Relaxed crystal structures

InSi (P-3m1), relaxed in r2SCAN:
{"group": "P-3m1", "cell": {"a": 3.717, "c": 7.701}, "sites": [["In", "2d", "1/3", "2/3", 0.1606], ["Si", "2d", "1/3", "2/3", 0.5665]]}

InSi (F-43m), relaxed in r2SCAN:
{"group": "F-43m", "cell": {"a": 6.045}, "sites": [["In", "4a", 0, 0, 0], ["Si", "4c", 0.25, 0.25, 0.25]]}

InSi (P-3m1), relaxed in r2SCAN:
{"group": "P-3m1", "cell": {"a": 3.847, "c": 7.819}, "sites": [["In", "2d", "1/3", "2/3", 0.8812], ["Si", "2d", "1/3", "2/3", 0.5494]]}

InSi (Cccm), relaxed in r2SCAN:
{"group": "Cccm", "cell": {"a": 179.074, "b": 5.462, "c": 3.852}, "sites": [["In", "8l", 0.0071, 0.7503, 0], ["In", "8l", 0.0212, 0.25, 0], ["In", "8l", 0.0354, 0.7494, 0], ["In", "8l", 0.0497, 0.2492, 0], ["In", "8l", 0.0638, 0.7489, 0], ["In", "8l", 0.078, 0.2491, 0], ["In", "8l", 0.0921, 0.7498, 0], ["In", "8l", 0.1065, 0.2526, 0], ["In", "8l", 0.1211, 0.7612, 0], ["In", "8l", 0.1344, 0.2789, 0], ["Si", "8l", 0.1483, 0.122, 0], ["Si", "8l", 0.1588, 0.3774, 0], ["Si", "8l", 0.1695, 0.1244, 0], ["Si", "8l", 0.1802, 0.3752, 0], ["Si", "8l", 0.191, 0.1248, 0], ["Si", "8l", 0.2017, 0.3751, 0], ["Si", "8l", 0.2124, 0.1249, 0], ["Si", "8l", 0.2232, 0.3751, 0], ["Si", "8l", 0.2339, 0.1249, 0], ["Si", "8l", 0.2446, 0.3751, 0]]}

InSi (P-1), relaxed in r2SCAN:
{"group": "P-1", "cell": {"a": 6.665, "b": 6.666, "c": 43.65, "alpha": 87.03, "beta": 95.86, "gamma": 120}, "sites": [["In", "1a", 0, 0, 0], ["In", "1d", 0.5, 0, 0], ["In", "1c", 0, 0.5, 0], ["In", "1e", 0.5, 0.5, 0], ["In", "2i", 0.3766, 0.667, 0.0617], ["In", "2i", 0.8756, 0.667, 0.0629], ["In", "2i", 0.3727, 0.1651, 0.0617], ["In", "2i", 0.8746, 0.1689, 0.0617], ["In", "2i", 0.7482, 0.3272, 0.1251], ["In", "2i", 0.2497, 0.3336, 0.1243], ["In", "2i", 0.7456, 0.8356, 0.125], ["In", "2i", 0.257, 0.8382, 0.1251], ["In", "2i", 0.1293, 0.0021, 0.1868], ["In", "2i", 0.6289, 0.0014, 0.1932], ["In", "2i", 0.1204, 0.4964, 0.1868], ["In", "2i", 0.6234, 0.5052, 0.1868], ["In", "2i", 0.5265, 0.6558, 0.2504], ["In", "2i", 0.9978, 0.6681, 0.2468], ["In", "2i", 0.4613, 0.1417, 0.2503], ["In", "2i", 1.0129, 0.2071, 0.2503], ["Si", "2i", 0.3814, 0.0088, 0.3098], ["Si", "2i", 0.0396, 0.3268, 0.3098], ["Si", "2i", 0.6994, 0.6687, 0.3098], ["Si", "2i", 0.7197, 0.0014, 0.3291], ["Si", "2i", 0.0507, 0.6679, 0.3256], ["Si", "2i", 0.3864, 0.3346, 0.3291], ["Si", "2i", 0.7556, 0.001, 0.3832], ["Si", "2i", 0.0874, 0.6675, 0.381], ["Si", "2i", 0.4224, 0.3342, 0.3832], ["Si", "2i", 0.1004, -0.0013, 0.4004], ["Si", "2i", 0.4317, 0.6674, 0.4004], ["Si", "2i", 0.7692, 0.3362, 0.4005], ["Si", "2i", 0.1366, -0.0009, 0.4547], ["Si", "2i", 0.4686, 0.667, 0.4547], ["Si", "2i", 0.8046, 0.3349, 0.4549], ["Si", "2i", 0.4823, 0.0005, 0.4728], ["Si", "2i", 0.149, 0.3328, 0.4728], ["Si", "2i", 0.8146, 0.6672, 0.4728]]}

InSi (P-3m1), relaxed in r2SCAN:
{"group": "P-3m1", "cell": {"a": 3.837, "c": 149.64}, "sites": [["In", "2d", "1/3", "2/3", 0.2198], ["In", "2d", "2/3", "1/3", 0.2335], ["In", "2c", 0, 0, 0.2479], ["In", "2d", "1/3", "2/3", 0.2623], ["In", "2d", "2/3", "1/3", 0.2766], ["In", "2c", 0, 0, 0.2911], ["In", "2d", "1/3", "2/3", 0.3054], ["In", "2d", "2/3", "1/3", 0.3199], ["In", "2c", 0, 0, 0.3341], ["In", "2d", "1/3", "2/3", 0.3485], ["In", "2d", "2/3", "1/3", 0.3629], ["In", "2c", 0, 0, 0.3772], ["In", "2d", "1/3", "2/3", 0.3916], ["In", "2d", "2/3", "1/3", 0.406], ["In", "2c", 0, 0, 0.4203], ["In", "2d", "1/3", "2/3", 0.4347], ["In", "2d", "2/3", "1/3", 0.4491], ["In", "2c", 0, 0, 0.4633], ["In", "2d", "1/3", "2/3", 0.4779], ["In", "2d", "2/3", "1/3", 0.4926], ["Si", "2c", 0, 0, 0.0079], ["Si", "2d", "1/3", "2/3", 0.0132], ["Si", "2d", "1/3", "2/3", 0.0289], ["Si", "2d", "2/3", "1/3", 0.0342], ["Si", "2d", "2/3", "1/3", 0.0499], ["Si", "2c", 0, 0, 0.0552], ["Si", "2c", 0, 0, 0.071], ["Si", "2d", "1/3", "2/3", 0.0763], ["Si", "2d", "1/3", "2/3", 0.092], ["Si", "2d", "2/3", "1/3", 0.0973], ["Si", "2d", "2/3", "1/3", 0.113], ["Si", "2c", 0, 0, 0.1183], ["Si", "2c", 0, 0, 0.1341], ["Si", "2d", "1/3", "2/3", 0.1394], ["Si", "2d", "1/3", "2/3", 0.1551], ["Si", "2d", "2/3", "1/3", 0.1604], ["Si", "2d", "2/3", "1/3", 0.1761], ["Si", "2c", 0, 0, 0.1814], ["Si", "2c", 0, 0, 0.1972], ["Si", "2d", "1/3", "2/3", 0.2024]]}

InSi (P-43n), relaxed in r2SCAN:
{"group": "P-43n", "cell": {"a": 11.328}, "sites": [["In", "8e", 0.274, 0.274, 0.274], ["In", "24i", 0.3129, 0.1433, 0.0198], ["Si", "8e", 0.078, 0.078, 0.078], ["Si", "24i", 0.0105, 0.3324, 0.3953]]}

InSi (Cccm), relaxed in PBEsol:
{"group": "Cccm", "cell": {"a": 178.248, "b": 5.413, "c": 3.836}, "sites": [["In", "8l", 0.0071, 0.7502, 0], ["In", "8l", 0.0211, 0.2501, 0], ["In", "8l", 0.0352, 0.7496, 0], ["In", "8l", 0.0494, 0.2494, 0], ["In", "8l", 0.0634, 0.7492, 0], ["In", "8l", 0.0775, 0.2493, 0], ["In", "8l", 0.0916, 0.7498, 0], ["In", "8l", 0.1058, 0.2518, 0], ["In", "8l", 0.1202, 0.7574, 0], ["In", "8l", 0.1336, 0.2738, 0], ["Si", "8l", 0.1477, 0.1232, 0], ["Si", "8l", 0.1583, 0.3768, 0], ["Si", "8l", 0.169, 0.1248, 0], ["Si", "8l", 0.1798, 0.3748, 0], ["Si", "8l", 0.1906, 0.1252, 0], ["Si", "8l", 0.2014, 0.3748, 0], ["Si", "8l", 0.2122, 0.1252, 0], ["Si", "8l", 0.223, 0.3748, 0], ["Si", "8l", 0.2338, 0.1252, 0], ["Si", "8l", 0.2446, 0.3748, 0]]}

InSi (Cmc21), relaxed in r2SCAN:
{"group": "Cmc2_1", "cell": {"a": 3.822, "b": 90.791, "c": 6.618}, "sites": [["In", "4a", 0, 0.0104, 0], ["In", "4a", 0, 0.034, 0.3464], ["In", "4a", 0, 0.058, 0.6976], ["In", "4a", 0, 0.0823, 0.0514], ["In", "4a", 0, 0.1046, 0.4025], ["In", "4a", 0, 0.1298, 0.7414], ["In", "4a", 0, 0.3695, 0.8549], ["In", "4a", 0, 0.3891, 0.4816], ["In", "4a", 0, 0.4145, 0.1536], ["In", "4a", 0, 0.4376, 0.7984], ["In", "4a", 0, 0.4612, 0.4516], ["In", "4a", 0, 0.4851, 0.1089], ["Si", "4a", 0, 0.1587, 0.7841], ["Si", "4a", 0, 0.1671, 0.1188], ["Si", "4a", 0, 0.1932, 0.1208], ["Si", "4a", 0, 0.2022, 0.4533], ["Si", "4a", 0, 0.2282, 0.4536], ["Si", "4a", 0, 0.2368, 0.7878], ["Si", "4a", 0, 0.263, 0.7878], ["Si", "4a", 0, 0.2719, 0.4553], ["Si", "4a", 0, 0.2979, 0.4554], ["Si", "4a", 0, 0.3063, 0.1212], ["Si", "4a", 0, 0.3322, 0.1209], ["Si", "4a", 0, 0.3411, 0.7887]]}
